Relaxed structures from a DFT study of these cases:
- Ge in place of one Zr atom 1.1 Å below the Si-terminated ZrSi2(021) surface; axes c < a < b
- Ge in place of one Zr atom 4.3 Å below the Si-terminated ZrSi2(021) surface; axes c < a < b
- Ge in place of one Zr atom 4.6 Å below the Si-terminated ZrSi2(021) surface; axes c < a < b

They can include metastable forms, forms that only their symmetry keeps from distorting, and reference structures, such as a clean host or a free molecule. Many lattices were held, and may come from another functional. Learned potentials proposed many of the starting structures, and made any amorphous part.

A slab (1 Ge, 32 Si and 15 Zr atoms), relaxed in rev-vdW-DF2 with the first 16 atoms held:
48
Lattice="8.4584 0 0 -1.6152 7.2137 0 0 0 25.7" pbc="T T F"
Si 7.926 1.775 5.5
Si 7.119 5.381 5.5
Si 4.59 1.028 5.852
Si 3.782 4.634 5.852
Zr 1.922 0.43 6.544
Zr 1.115 4.037 6.544
Zr 6.049 3.248 6.8
Zr 5.241 6.855 6.8
Si 3.381 2.651 7.493
Si 2.574 6.258 7.493
Si 0.045 1.904 7.844
Si -0.763 5.511 7.844
Si 6.331 1.417 8.789
Si 5.524 5.024 8.789
Si 2.995 0.67 9.141
Si 2.187 4.277 9.141
Zr 0.324 0.069 9.837
Zr -0.488 3.684 9.836
Zr 4.463 2.892 10.147
Zr 3.652 6.5 10.144
Si 1.79 2.293 10.777
Si 0.988 5.907 10.804
Si 6.915 1.552 11.144
Si 6.094 5.153 11.146
Si 4.768 1.055 12.127
Si 3.944 4.679 12.123
Si 1.403 0.308 12.438
Si 0.585 3.923 12.437
Zr 5.593 6.946 13.135
Zr 6.385 3.32 13.152
Zr 2.875 2.538 13.365
Zr 2.063 6.143 13.451
Si 0.251 1.975 14.126
Si -0.591 5.544 14.084
Si 5.323 1.183 14.481
Si 4.491 4.803 14.482
Si 3.102 0.81 15.409
Si 2.269 4.187 15.412
Si 6.593 7.112 15.747
Si 7.416 3.575 15.825
Zr 4.69 2.959 16.42
Zr 3.932 6.541 16.422
Zr 0.464 5.845 16.699
Si 7.052 1.544 17.223
Si 6.282 5.21 17.306
Ge 1.025 1.468 17.585
Si 3.547 0.795 17.741
Si 2.191 3.773 17.701

A slab (1 Ge, 32 Si and 15 Zr atoms), relaxed in rev-vdW-DF2 with the first 16 atoms held:
48
Lattice="8.4584 0 0 -1.6152 7.2137 0 0 0 25.7" pbc="T T F"
Si 7.926 1.775 5.5
Si 7.119 5.381 5.5
Si 4.59 1.028 5.852
Si 3.782 4.634 5.852
Zr 1.922 0.43 6.544
Zr 1.115 4.037 6.544
Zr 6.049 3.248 6.8
Zr 5.241 6.855 6.8
Si 3.381 2.651 7.493
Si 2.574 6.258 7.493
Si 0.045 1.904 7.844
Si -0.763 5.511 7.844
Si 6.331 1.417 8.789
Si 5.524 5.024 8.789
Si 2.995 0.67 9.141
Si 2.187 4.277 9.141
Zr 0.329 0.069 9.839
Zr -0.485 3.684 9.842
Zr 4.461 2.891 10.141
Zr 3.652 6.499 10.137
Si 1.794 2.3 10.789
Si 0.992 5.904 10.803
Si 6.91 1.543 11.139
Si 6.088 5.158 11.144
Si 4.753 1.05 12.107
Si 3.935 4.681 12.125
Si 0.597 3.925 12.448
Si 1.408 0.315 12.456
Zr 6.392 3.313 13.124
Zr 5.602 6.956 13.14
Zr 2.891 2.52 13.396
Zr 2.059 6.155 13.467
Si 0.256 1.958 14.091
Si -0.597 5.545 14.083
Si 5.312 1.192 14.458
Si 4.518 4.827 14.457
Si 2.364 4.189 15.422
Si 3.203 0.765 15.557
Si 7.373 3.507 15.746
Si 6.597 7.202 15.853
Zr 4.708 2.99 16.386
Zr 3.922 6.573 16.395
Zr 0.452 5.673 16.672
Si 6.242 5.167 17.219
Si 6.882 1.593 17.321
Si 1.551 0.937 17.361
Si 2.772 4.405 17.738
Ge 0.429 3.037 17.795

A slab (1 Ge, 32 Si and 15 Zr atoms), relaxed in rev-vdW-DF2 with the first 16 atoms held:
48
Lattice="8.4584 0 0 -1.6152 7.2137 0 0 0 25.7" pbc="T T F"
Si 7.926 1.775 5.5
Si 7.119 5.381 5.5
Si 4.59 1.028 5.852
Si 3.782 4.634 5.852
Zr 1.922 0.43 6.544
Zr 1.115 4.037 6.544
Zr 6.049 3.248 6.8
Zr 5.241 6.855 6.8
Si 3.381 2.651 7.493
Si 2.574 6.258 7.493
Si 0.045 1.904 7.844
Si -0.763 5.511 7.844
Si 6.331 1.417 8.789
Si 5.524 5.024 8.789
Si 2.995 0.67 9.141
Si 2.187 4.277 9.141
Zr 0.333 0.082 9.844
Zr -0.487 3.671 9.853
Zr 4.468 2.896 10.131
Zr 3.656 6.498 10.181
Si 1.818 2.304 10.777
Si 0.999 5.905 10.798
Si 6.848 1.519 11.138
Si 6.046 5.159 11.135
Si 4.677 1.16 12.204
Si 3.929 4.555 12.216
Si 1.375 0.246 12.436
Si 0.547 3.969 12.439
Zr 6.403 3.335 13.112
Zr 5.577 6.927 13.146
Zr 2.082 6.15 13.427
Ge 2.441 2.443 13.595
Si -0.6 5.552 14.098
Si 0.054 1.903 14.171
Si 5.432 1.239 14.537
Si 4.668 4.813 14.555
Si 3.302 0.752 15.446
Si 2.517 4.337 15.444
Si 7.458 3.587 15.839
Si 6.668 7.15 15.847
Zr 3.976 6.574 16.51
Zr 4.777 2.967 16.577
Zr 1.33 2.191 16.652
Zr 0.531 5.79 16.652
Si 7.181 1.6 17.319
Si 6.369 5.21 17.359
Si 3.462 0.748 17.789
Si 2.645 4.404 17.79

A slab (1 Ge, 32 Si and 15 Zr atoms), relaxed in rev-vdW-DF2 with the first 16 atoms held:
48
Lattice="8.4584 0 0 -1.6152 7.2137 0 0 0 25.7" pbc="T T F"
Si 7.926 1.775 5.5
Si 7.119 5.381 5.5
Si 4.59 1.028 5.852
Si 3.782 4.634 5.852
Zr 1.922 0.43 6.544
Zr 1.115 4.037 6.544
Zr 6.049 3.248 6.8
Zr 5.241 6.855 6.8
Si 3.381 2.651 7.493
Si 2.574 6.258 7.493
Si 0.045 1.904 7.844
Si -0.763 5.511 7.844
Si 6.331 1.417 8.789
Si 5.524 5.024 8.789
Si 2.995 0.67 9.141
Si 2.187 4.277 9.141
Zr 0.294 0.066 9.849
Zr -0.478 3.679 9.829
Zr 4.454 2.89 10.112
Zr 3.644 6.5 10.141
Si 1.796 2.287 10.779
Si 0.98 5.911 10.774
Si 6.86 1.614 11.169
Si 6.081 5.078 11.165
Si 4.761 1.095 12.138
Si 3.961 4.652 12.132
Si 1.391 0.31 12.443
Si 0.655 3.943 12.418
Zr 5.56 6.93 13.125
Zr 2.852 2.535 13.425
Ge 6.75 3.431 13.417
Zr 2.068 6.151 13.393
Si 0.274 1.865 14.113
Si -0.565 5.659 14.135
Si 5.366 1.272 14.467
Si 4.565 4.758 14.466
Si 3.216 0.713 15.409
Si 2.392 4.344 15.41
Si 6.6 7.17 15.839
Si 7.417 3.565 16.067
Zr 3.891 6.563 16.447
Zr 4.686 2.953 16.484
Zr 1.291 2.182 16.684
Zr 0.462 5.795 16.707
Si 7.114 1.543 17.384
Si 6.267 5.255 17.378
Si 3.431 0.765 17.746
Si 2.623 4.388 17.746

A slab (1 Ge, 32 Si and 15 Zr atoms), relaxed in rev-vdW-DF2 with the first 16 atoms held:
48
Lattice="8.4584 0 0 -1.6152 7.2137 0 0 0 25.7" pbc="T T F"
Si 7.926 1.775 5.5
Si 7.119 5.381 5.5
Si 4.59 1.028 5.852
Si 3.782 4.634 5.852
Zr 1.922 0.43 6.544
Zr 1.115 4.037 6.544
Zr 6.049 3.248 6.8
Zr 5.241 6.855 6.8
Si 3.381 2.651 7.493
Si 2.574 6.258 7.493
Si 0.045 1.904 7.844
Si -0.763 5.511 7.844
Si 6.331 1.417 8.789
Si 5.524 5.024 8.789
Si 2.995 0.67 9.141
Si 2.187 4.277 9.141
Zr 0.278 0.064 9.833
Zr -0.485 3.678 9.802
Zr 4.468 2.891 10.119
Zr 3.642 6.5 10.142
Si 1.789 2.297 10.763
Si 0.976 5.9 10.753
Si 6.891 1.662 11.211
Si 6.137 5.041 11.208
Si 4.769 1.115 12.136
Si 3.991 4.635 12.139
Si 1.385 0.304 12.37
Si 0.491 3.906 12.393
Zr 5.511 6.916 13.069
Zr 2.816 2.53 13.391
Zr 2.025 6.128 13.359
Si 0.167 1.888 13.976
Si -0.662 5.588 13.992
Si 5.323 1.289 14.443
Si 4.568 4.714 14.452
Ge 7.166 3.493 15.197
Si 3.128 0.696 15.361
Si 2.334 4.308 15.382
Si 6.61 7.159 15.637
Zr 3.772 6.539 16.408
Zr 4.656 2.92 16.5
Zr 1.166 2.194 16.61
Zr 0.355 5.716 16.604
Si 7.015 1.237 17.403
Si 6.068 5.55 17.459
Si 3.284 0.726 17.702
Si 7.325 3.555 17.697
Si 2.607 4.371 17.729
